Relaxed structures from a DFT study of Al(CH3)2Cl2 adsorbed on Al-terminated θ-CuAl2(001)

They can include metastable forms and reference structures, such as a clean host or a free molecule. Learned potentials proposed many of the starting structures, and made any amorphous part.

A slab (Al65C2Cl2Cu24H6), relaxed in rev-vdW-DF2 with the first 48 atoms held:
99
Lattice="12.0884 0 0 0 12.0884 0 0 0 27.5" pbc="T T F"
Al 3.979 0.957 6
Al 10.023 0.957 6
Al 0.957 2.065 6
Al 7.001 2.065 6
Al 5.088 3.979 6
Al 11.132 3.979 6
Al 2.065 5.088 6
Al 8.11 5.088 6
Al 3.979 7.001 6
Al 10.023 7.001 6
Al 0.957 8.11 6
Al 7.001 8.11 6
Al 5.088 10.023 6
Al 11.132 10.023 6
Al 2.065 11.132 6
Al 8.11 11.132 6
Cu 0 0 7.218
Cu 6.044 0 7.218
Cu 3.022 3.022 7.218
Cu 9.066 3.022 7.218
Cu 0 6.044 7.218
Cu 6.044 6.044 7.218
Cu 3.022 9.066 7.218
Cu 9.066 9.066 7.218
Al 2.065 0.957 8.435
Al 8.11 0.957 8.435
Al 5.088 2.065 8.435
Al 11.132 2.065 8.435
Al 0.957 3.979 8.435
Al 7.001 3.979 8.435
Al 3.979 5.088 8.435
Al 10.023 5.088 8.435
Al 2.065 7.001 8.435
Al 8.11 7.001 8.435
Al 5.088 8.11 8.435
Al 11.132 8.11 8.435
Al 0.957 10.023 8.435
Al 7.001 10.023 8.435
Al 3.979 11.132 8.435
Al 10.023 11.132 8.435
Cu 0 0 9.653
Cu 6.044 0 9.653
Cu 3.022 3.022 9.653
Cu 9.066 3.022 9.653
Cu 0 6.044 9.653
Cu 6.044 6.044 9.653
Cu 3.022 9.066 9.653
Cu 9.066 9.066 9.653
Al 3.969 0.954 10.819
Al 10.006 0.955 10.815
Al 0.93 2.092 10.806
Al 6.981 2.095 10.805
Al 5.1 3.982 10.813
Al 11.119 3.991 10.819
Al 2.067 5.104 10.816
Al 3.967 6.98 10.81
Al 0.927 8.13 10.805
Al 7.011 8.1 10.826
Al 5.103 10.007 10.794
Al 11.129 10.011 10.813
Al 2.068 11.142 10.819
Al 8.13 11.143 10.81
Al 8.109 5.1 10.87
Al 10.011 7.002 10.871
Cu 6.04 0.02 12.111
Cu 12.08 0.026 12.116
Cu 2.996 3.03 12.116
Cu 9.024 3.037 12.122
Cu 12.073 6.086 12.122
Cu 3.002 9.07 12.111
Cu 6.079 6.049 12.162
Cu 9.061 9.032 12.162
Al 5.138 2.155 13.046
Al 9.944 5.166 13.038
Al 0.868 9.973 13.046
Al 2.103 0.919 13.085
Al 8.145 0.923 13.091
Al 11.132 2.119 13.101
Al 0.903 3.978 13.101
Al 3.961 5.104 13.11
Al 2.099 6.965 13.091
Al 5.081 8.166 13.059
Al 6.945 10.029 13.059
Al 10.007 11.15 13.11
Al 3.956 11.155 13.095
Al 6.996 3.994 13.293
Al 11.116 8.115 13.294
Al 7.931 7.18 13.413
Cl 7.295 4.274 15.548
Al 9.219 5.891 15.48
Cl 10.837 7.817 15.549
H 6.612 7.22 15.577
C 7.694 7.416 15.61
H 7.895 8.497 15.581
H 7.965 7.139 16.654
C 10.022 5.108 17.1
H 11.115 5.23 17.09
H 9.786 4.038 17.188
H 9.642 5.612 18.005

A slab (Al65C2Cl2Cu24H6), relaxed in rev-vdW-DF2 with the first 48 atoms held:
99
Lattice="12.0884 0 0 0 12.0884 0 0 0 27.5" pbc="T T F"
Al 3.979 0.957 6
Al 10.023 0.957 6
Al 0.957 2.065 6
Al 7.001 2.065 6
Al 5.088 3.979 6
Al 11.132 3.979 6
Al 2.065 5.088 6
Al 8.11 5.088 6
Al 3.979 7.001 6
Al 10.023 7.001 6
Al 0.957 8.11 6
Al 7.001 8.11 6
Al 5.088 10.023 6
Al 11.132 10.023 6
Al 2.065 11.132 6
Al 8.11 11.132 6
Cu 0 0 7.218
Cu 6.044 0 7.218
Cu 3.022 3.022 7.218
Cu 9.066 3.022 7.218
Cu 0 6.044 7.218
Cu 6.044 6.044 7.218
Cu 3.022 9.066 7.218
Cu 9.066 9.066 7.218
Al 2.065 0.957 8.435
Al 8.11 0.957 8.435
Al 5.088 2.065 8.435
Al 11.132 2.065 8.435
Al 0.957 3.979 8.435
Al 7.001 3.979 8.435
Al 3.979 5.088 8.435
Al 10.023 5.088 8.435
Al 2.065 7.001 8.435
Al 8.11 7.001 8.435
Al 5.088 8.11 8.435
Al 11.132 8.11 8.435
Al 0.957 10.023 8.435
Al 7.001 10.023 8.435
Al 3.979 11.132 8.435
Al 10.023 11.132 8.435
Cu 0 0 9.653
Cu 6.044 0 9.653
Cu 3.022 3.022 9.653
Cu 9.066 3.022 9.653
Cu 0 6.044 9.653
Cu 6.044 6.044 9.653
Cu 3.022 9.066 9.653
Cu 9.066 9.066 9.653
Al 3.978 0.943 10.816
Al 9.989 0.943 10.78
Al 0.936 2.073 10.815
Al 7.009 2.06 10.848
Al 5.107 3.961 10.795
Al 11.133 3.965 10.819
Al 2.08 5.102 10.813
Al 8.122 5.114 10.803
Al 3.977 7.001 10.837
Al 10.013 7.005 10.815
Al 0.949 8.121 10.81
Al 6.995 8.145 10.786
Al 5.112 10.028 10.794
Al 11.141 10.017 10.823
Al 2.084 11.141 10.81
Al 8.101 11.139 10.814
Cu 3.002 3.016 12.119
Cu 9.044 3.033 12.128
Cu 12.086 6.038 12.124
Cu 6.038 6.085 12.12
Cu 3.044 9.062 12.127
Cu 9.065 9.105 12.136
Cu 0.004 12.08 12.119
Cu 6.086 0.016 12.165
Al 5.254 8.288 13.022
Al 9.914 11.29 13.004
Al 2.114 0.896 13.085
Al 5.095 2.121 13.084
Al 11.115 2.063 13.101
Al 0.891 3.92 13.085
Al 6.94 3.993 13.068
Al 3.96 5.1 13.099
Al 9.97 5.145 13.087
Al 2.103 6.957 13.096
Al 8.126 7.02 13.098
Al 11.164 8.136 13.101
Al 0.94 9.983 13.095
Al 3.993 11.141 13.11
Al 8.07 1.07 13.319
Al 7.136 10.156 13.349
Cl 7.836 1.543 15.671
H 10.661 10.658 15.664
Cl 7.294 10.171 15.757
H 11.026 0.25 16.116
C 10.488 11.43 16.434
Al 8.589 11.767 16.812
H 10.979 11.066 17.353
H 6.769 0.06 18.596
C 7.85 11.943 18.61
H 8.336 0.677 19.16
H 8.006 11.024 19.196

A slab (Al65C2Cl2Cu24H6), relaxed in rev-vdW-DF2 with the first 48 atoms held:
99
Lattice="12.0884 0 0 0 12.0884 0 0 0 27.5" pbc="T T F"
Al 3.979 0.957 6
Al 10.023 0.957 6
Al 0.957 2.065 6
Al 7.001 2.065 6
Al 5.088 3.979 6
Al 11.132 3.979 6
Al 2.065 5.088 6
Al 8.11 5.088 6
Al 3.979 7.001 6
Al 10.023 7.001 6
Al 0.957 8.11 6
Al 7.001 8.11 6
Al 5.088 10.023 6
Al 11.132 10.023 6
Al 2.065 11.132 6
Al 8.11 11.132 6
Cu 0 0 7.218
Cu 6.044 0 7.218
Cu 3.022 3.022 7.218
Cu 9.066 3.022 7.218
Cu 0 6.044 7.218
Cu 6.044 6.044 7.218
Cu 3.022 9.066 7.218
Cu 9.066 9.066 7.218
Al 2.065 0.957 8.435
Al 8.11 0.957 8.435
Al 5.088 2.065 8.435
Al 11.132 2.065 8.435
Al 0.957 3.979 8.435
Al 7.001 3.979 8.435
Al 3.979 5.088 8.435
Al 10.023 5.088 8.435
Al 2.065 7.001 8.435
Al 8.11 7.001 8.435
Al 5.088 8.11 8.435
Al 11.132 8.11 8.435
Al 0.957 10.023 8.435
Al 7.001 10.023 8.435
Al 3.979 11.132 8.435
Al 10.023 11.132 8.435
Cu 0 0 9.653
Cu 6.044 0 9.653
Cu 3.022 3.022 9.653
Cu 9.066 3.022 9.653
Cu 0 6.044 9.653
Cu 6.044 6.044 9.653
Cu 3.022 9.066 9.653
Cu 9.066 9.066 9.653
Al 3.954 0.962 10.794
Al 10.014 0.951 10.823
Al 0.965 2.072 10.814
Al 6.982 2.075 10.81
Al 5.088 3.965 10.816
Al 11.166 3.965 10.781
Al 2.058 5.082 10.848
Al 8.131 5.096 10.815
Al 3.959 6.983 10.795
Al 10.021 6.988 10.819
Al 0.944 8.136 10.803
Al 6.986 8.124 10.813
Al 5.089 10.024 10.837
Al 11.142 10.027 10.816
Al 8.118 11.144 10.81
Al 2.072 11.167 10.786
Cu 0.001 0.039 12.136
Cu 9.063 3.015 12.12
Cu 6.064 6.039 12.119
Cu 0.023 6.055 12.128
Cu 3.028 9.107 12.12
Cu 9.069 9.061 12.124
Cu 6.023 12.084 12.128
Cu 2.981 3.038 12.164
Al 11.24 2.222 13.007
Al 3.812 11.31 13.022
Al 8.127 0.918 13.096
Al 5.074 2.075 13.11
Al 6.952 3.918 13.085
Al 3.972 5.144 13.083
Al 10.038 5.088 13.1
Al 8.174 6.944 13.085
Al 2.127 7.015 13.068
Al 5.107 8.122 13.099
Al 11.185 8.167 13.087
Al 0.941 10.041 13.097
Al 6.963 9.979 13.095
Al 9.991 11.159 13.101
Al 1.93 1.09 13.348
Al 0.997 4.091 13.319
H 10.496 1.569 15.732
Cl 1.244 4.571 15.668
Cl 1.769 1.107 15.756
H 10.16 3.284 16.058
C 10.675 2.391 16.447
Al 0.49 2.712 16.816
H 10.166 2.107 17.384
C 1.247 2.883 18.608
H 2.332 3.064 18.583
H 1.076 1.97 19.201
H 0.784 3.719 19.157

A slab (Al65C2Cl2Cu24H6), relaxed in rev-vdW-DF2 with the first 48 atoms held:
99
Lattice="12.0884 0 0 0 12.0884 0 0 0 27.5" pbc="T T F"
Al 3.979 0.957 6
Al 10.023 0.957 6
Al 0.957 2.065 6
Al 7.001 2.065 6
Al 5.088 3.979 6
Al 11.132 3.979 6
Al 2.065 5.088 6
Al 8.11 5.088 6
Al 3.979 7.001 6
Al 10.023 7.001 6
Al 0.957 8.11 6
Al 7.001 8.11 6
Al 5.088 10.023 6
Al 11.132 10.023 6
Al 2.065 11.132 6
Al 8.11 11.132 6
Cu 0 0 7.218
Cu 6.044 0 7.218
Cu 3.022 3.022 7.218
Cu 9.066 3.022 7.218
Cu 0 6.044 7.218
Cu 6.044 6.044 7.218
Cu 3.022 9.066 7.218
Cu 9.066 9.066 7.218
Al 2.065 0.957 8.435
Al 8.11 0.957 8.435
Al 5.088 2.065 8.435
Al 11.132 2.065 8.435
Al 0.957 3.979 8.435
Al 7.001 3.979 8.435
Al 3.979 5.088 8.435
Al 10.023 5.088 8.435
Al 2.065 7.001 8.435
Al 8.11 7.001 8.435
Al 5.088 8.11 8.435
Al 11.132 8.11 8.435
Al 0.957 10.023 8.435
Al 7.001 10.023 8.435
Al 3.979 11.132 8.435
Al 10.023 11.132 8.435
Cu 0 0 9.653
Cu 6.044 0 9.653
Cu 3.022 3.022 9.653
Cu 9.066 3.022 9.653
Cu 0 6.044 9.653
Cu 6.044 6.044 9.653
Cu 3.022 9.066 9.653
Cu 9.066 9.066 9.653
Al 3.97 0.94 10.819
Al 0.939 2.078 10.808
Al 6.988 2.079 10.792
Al 5.097 3.969 10.807
Al 11.144 3.961 10.808
Al 2.073 5.095 10.818
Al 8.127 5.096 10.819
Al 3.971 6.994 10.818
Al 10.006 6.992 10.819
Al 0.947 8.12 10.807
Al 6.988 8.128 10.808
Al 5.105 10.011 10.808
Al 11.145 10.01 10.792
Al 2.074 11.149 10.819
Al 10.024 0.958 10.873
Al 8.108 11.13 10.873
Cu 12.079 0.028 12.134
Cu 3.033 3.019 12.118
Cu 9.094 3.013 12.133
Cu 6.047 6.034 12.118
Cu 12.085 6.055 12.118
Cu 3.011 9.069 12.118
Cu 9.038 9.075 12.133
Cu 6.053 12.061 12.133
Al 0.892 3.914 13.039
Al 5.152 8.175 13.039
Al 2.096 0.932 13.104
Al 8.11 0.956 13.08
Al 5.125 2.083 13.094
Al 6.983 3.942 13.094
Al 3.948 5.119 13.095
Al 9.999 5.117 13.104
Al 2.097 6.97 13.095
Al 8.134 6.971 13.104
Al 11.149 8.147 13.094
Al 0.919 10.005 13.094
Al 10.022 11.133 13.081
Al 3.949 11.155 13.104
Al 11.127 2.061 13.313
Al 7.006 10.028 13.313
Cl 10.893 1.828 15.548
Cl 7.24 10.261 15.548
Al 9.066 0 15.599
H 7.997 2.334 16.143
H 6.734 1.062 16.163
H 10.136 9.758 16.15
H 11.397 11.03 16.172
C 7.783 1.288 16.404
C 10.348 10.804 16.411
H 7.899 1.192 17.5
H 10.23 10.902 17.506

A slab (Al65C2Cl2Cu24H6), relaxed in rev-vdW-DF2 with the first 48 atoms held:
99
Lattice="12.0884 0 0 0 12.0884 0 0 0 27.5" pbc="T T F"
Al 3.979 0.957 6
Al 10.023 0.957 6
Al 0.957 2.065 6
Al 7.001 2.065 6
Al 5.088 3.979 6
Al 11.132 3.979 6
Al 2.065 5.088 6
Al 8.11 5.088 6
Al 3.979 7.001 6
Al 10.023 7.001 6
Al 0.957 8.11 6
Al 7.001 8.11 6
Al 5.088 10.023 6
Al 11.132 10.023 6
Al 2.065 11.132 6
Al 8.11 11.132 6
Cu 0 0 7.218
Cu 6.044 0 7.218
Cu 3.022 3.022 7.218
Cu 9.066 3.022 7.218
Cu 0 6.044 7.218
Cu 6.044 6.044 7.218
Cu 3.022 9.066 7.218
Cu 9.066 9.066 7.218
Al 2.065 0.957 8.435
Al 8.11 0.957 8.435
Al 5.088 2.065 8.435
Al 11.132 2.065 8.435
Al 0.957 3.979 8.435
Al 7.001 3.979 8.435
Al 3.979 5.088 8.435
Al 10.023 5.088 8.435
Al 2.065 7.001 8.435
Al 8.11 7.001 8.435
Al 5.088 8.11 8.435
Al 11.132 8.11 8.435
Al 0.957 10.023 8.435
Al 7.001 10.023 8.435
Al 3.979 11.132 8.435
Al 10.023 11.132 8.435
Cu 0 0 9.653
Cu 6.044 0 9.653
Cu 3.022 3.022 9.653
Cu 9.066 3.022 9.653
Cu 0 6.044 9.653
Cu 6.044 6.044 9.653
Cu 3.022 9.066 9.653
Cu 9.066 9.066 9.653
Al 3.973 0.931 10.79
Al 10.014 0.941 10.806
Al 0.955 2.065 10.835
Al 6.989 2.071 10.817
Al 5.107 3.968 10.814
Al 11.142 3.966 10.817
Al 2.074 5.092 10.797
Al 8.109 5.104 10.804
Al 3.968 6.99 10.8
Al 9.986 6.986 10.801
Al 0.936 8.125 10.81
Al 5.08 10.015 10.838
Al 11.131 10.008 10.813
Al 2.087 11.128 10.8
Al 8.114 11.139 10.812
Al 6.989 8.096 10.872
Cu 3.025 2.994 12.121
Cu 9.069 3.009 12.114
Cu 12.068 6.04 12.112
Cu 9.033 9.04 12.125
Cu 0.004 12.084 12.125
Cu 6.021 12.081 12.127
Cu 6.054 6.065 12.161
Cu 3.035 9.069 12.153
Al 2.219 0.792 13.011
Al 9.912 5.168 13.022
Al 6.878 9.909 12.987
Al 8.135 0.919 13.099
Al 5.145 2.114 13.081
Al 11.175 2.102 13.094
Al 0.937 3.956 13.103
Al 7.01 3.975 13.123
Al 3.927 5.081 13.072
Al 2.057 6.946 13.068
Al 11.12 8.119 13.106
Al 0.894 9.968 13.077
Al 9.988 11.141 13.101
Al 4.891 7.914 13.302
Al 8.074 7.045 13.387
Al 4.093 11.016 13.377
Al 5.784 9.806 15.392
H 2.974 10.754 15.459
Cl 8.011 7.383 15.561
C 4.036 10.987 15.637
Cl 4.624 7.827 15.69
H 4.151 12.075 15.761
H 8.027 10.225 16.603
H 4.201 10.56 16.65
C 6.972 10.437 16.822
H 6.852 11.524 16.958
H 6.72 9.944 17.776
